Relaxed structures from a DFT study of interstitial C at the (011) twin boundary in C54 TiSi2

They can include metastable forms and reference structures, such as a clean host or a free molecule. Learned potentials proposed many of the starting structures, and made any amorphous part.

A bicrystal and its third vector (CSi128Ti64), relaxed in r2SCAN:
193
Lattice="9.5577 5.9227 -0.0111 -9.5577 5.9227 -0.0073 -0.0048 -0.037 23.9226" pbc="T T T"
Ti -0.638 1.708 0.013
Ti -4.14 4.67 0.013
Ti 0.637 4.667 0.001
Ti 5.413 4.667 0.01
Ti -5.417 7.633 -0.003
Ti -0.64 7.629 -0.001
Ti 4.14 7.628 0.003
Ti 0.636 10.591 0.004
Si -2.998 2.647 1.166
Si 1.78 2.647 1.159
Si -6.559 5.612 1.163
Si -1.778 5.609 1.164
Si 2.996 5.602 1.158
Si 7.775 5.607 1.161
Si -3.002 8.564 1.155
Si 1.773 8.566 1.154
Si 0.602 0.65 1.993
Si -5.388 3.613 1.996
Si -0.602 3.608 2.009
Si 4.174 3.609 2.005
Si -4.177 6.571 1.993
Si 0.604 6.563 1.992
Si 5.389 6.564 1.989
Si -0.622 9.529 1.985
Ti -1.774 1.565 3.036
Ti -2.996 4.54 3.033
Ti 1.785 4.529 3.047
Ti 6.554 4.528 3.033
Ti -6.56 7.491 3.027
Ti -1.785 7.491 3.037
Ti 3.003 7.5 3.017
Ti 1.769 10.459 3.016
Si 5.379 8.442 3.949
Si 0.589 2.493 3.988
Si -5.372 5.461 3.983
Si -0.578 5.467 3.992
Si 4.197 5.458 3.974
Si -4.195 8.431 4.001
Si 0.56 8.45 3.976
Si -0.596 11.378 3.981
Si -1.765 3.511 5.009
Si -7.781 6.462 5.017
Si -2.995 6.465 5.027
Si 1.726 6.521 4.961
Si 6.555 6.481 5.021
Si -1.804 9.438 5.033
Si 2.967 9.456 5.004
Si 2.992 3.52 5.074
Ti 4.18 7.451 5.908
Ti -0.606 1.452 5.994
Ti -4.193 4.432 5.984
Ti 0.621 4.429 5.997
Ti 5.342 4.445 6.048
Ti -5.383 7.374 5.981
Ti -0.597 7.386 5.985
Ti 0.576 10.345 5.989
Si 2.951 5.451 6.816
Si -2.933 2.442 6.895
Si -6.589 5.323 6.95
Si -1.783 5.328 6.949
Si 7.745 5.327 6.945
Si -2.972 8.281 6.936
Si 1.79 8.295 6.923
Si 1.782 2.351 6.95
Si 5.401 6.476 7.875
Si 0.565 0.41 7.988
Si 4.306 3.08 8.026
Si -5.387 3.379 7.985
Si -0.583 3.376 7.994
Si -4.195 6.312 7.984
Si 0.59 6.345 7.994
Si -0.615 9.301 7.982
C 4.167 4.971 8.37
Ti -1.814 1.336 8.94
Ti -3.004 4.284 8.941
Ti 1.842 4.311 8.94
Ti 6.474 4.305 8.945
Ti 3.026 7.196 8.906
Ti -1.783 7.255 8.947
Ti 1.76 10.227 8.937
Ti -6.591 7.208 8.958
Si 5.364 8.142 9.946
Si 0.589 2.256 9.969
Si -5.39 5.191 9.986
Si -0.604 5.209 9.981
Si 0.587 8.187 9.958
Si -0.628 11.142 9.973
Si -4.175 8.149 10.063
Si 4.028 5.151 10.282
Si -1.79 3.214 10.827
Si -2.982 6.14 10.818
Si -7.81 6.159 10.826
Si 1.725 6.202 10.819
Si 6.541 6.164 10.829
Si -1.798 9.147 10.814
Si 2.98 9.117 10.802
Si 2.934 3.092 10.851
Ti -0.651 1.184 11.98
Ti -4.156 4.135 11.979
Ti 0.622 4.139 11.975
Ti 5.422 4.103 12.029
Ti -5.427 7.049 12.004
Ti -0.641 7.109 11.961
Ti 4.134 7.12 11.972
Ti 0.615 10.058 11.968
Si -1.79 3.202 13.136
Si 3.008 3.185 13.147
Si -3.004 6.15 13.126
Si -7.803 6.156 13.127
Si 1.768 6.161 13.127
Si 6.539 6.167 13.131
Si -1.776 9.122 13.129
Si 2.979 9.126 13.121
Si 0.59 2.237 13.969
Si -5.392 5.182 13.988
Si -0.615 5.201 13.976
Si 4.166 5.199 13.981
Si -4.178 8.136 13.988
Si 0.594 8.157 13.967
Si 5.372 8.164 13.971
Si -0.618 11.124 13.967
Ti -1.79 1.313 15.011
Ti -3.01 4.27 15.014
Ti 1.767 4.273 14.997
Ti 6.544 4.269 15.004
Ti -6.568 7.225 14.994
Ti -1.788 7.231 15.001
Ti 2.989 7.233 15
Ti 1.766 10.193 15.003
Si 0.577 0.375 15.954
Si -5.38 3.335 15.969
Si -0.601 3.337 15.966
Si 4.176 3.335 15.956
Si -4.198 6.292 15.959
Si 0.578 6.299 15.953
Si 5.36 6.301 15.955
Si -0.602 9.259 15.953
Si -3.002 2.325 17.008
Si 1.776 2.324 16.995
Si -6.576 5.284 17.008
Si -1.798 5.286 17.008
Si 2.979 5.287 16.995
Si 7.758 5.286 17.002
Si -3.003 8.247 16.996
Si 1.776 8.246 16.997
Ti 0.585 4.365 17.949
Ti -5.386 7.325 17.944
Ti -0.607 7.327 17.949
Ti 0.585 10.287 17.948
Ti -0.608 1.404 17.961
Ti -4.194 4.364 17.964
Ti 5.364 4.365 17.958
Ti 4.171 7.325 17.951
Si -1.797 3.444 18.917
Si 2.98 3.444 18.904
Si -7.783 6.405 18.897
Si -3.003 6.404 18.906
Si 1.775 6.405 18.905
Si 6.554 6.405 18.905
Si -1.798 9.366 18.904
Si 2.981 9.366 18.905
Si 0.579 2.43 19.946
Si 4.178 5.392 19.947
Si -4.2 8.354 19.946
Si 0.579 8.354 19.946
Si 5.357 8.354 19.947
Si -0.6 11.315 19.945
Si -5.38 5.393 19.958
Si -0.6 5.393 19.957
Ti -1.789 1.497 20.91
Ti -3.012 4.459 20.909
Ti 1.767 4.458 20.899
Ti 6.546 4.458 20.905
Ti -6.568 7.422 20.89
Ti -1.788 7.42 20.899
Ti 2.99 7.419 20.899
Ti 1.767 10.382 20.899
Si 0.593 0.572 21.932
Si -5.395 3.533 21.944
Si -0.615 3.533 21.943
Si 4.163 3.534 21.931
Si -4.186 6.496 21.932
Si 0.594 6.494 21.931
Si 5.373 6.494 21.933
Si -0.614 9.456 21.931
Si -3.011 2.572 22.78
Si 1.768 2.571 22.772
Si -6.567 5.536 22.779
Si -1.787 5.532 22.78
Si 2.989 5.53 22.773
Si 7.767 5.533 22.777
Si -3.012 8.494 22.77
Si 1.766 8.495 22.769
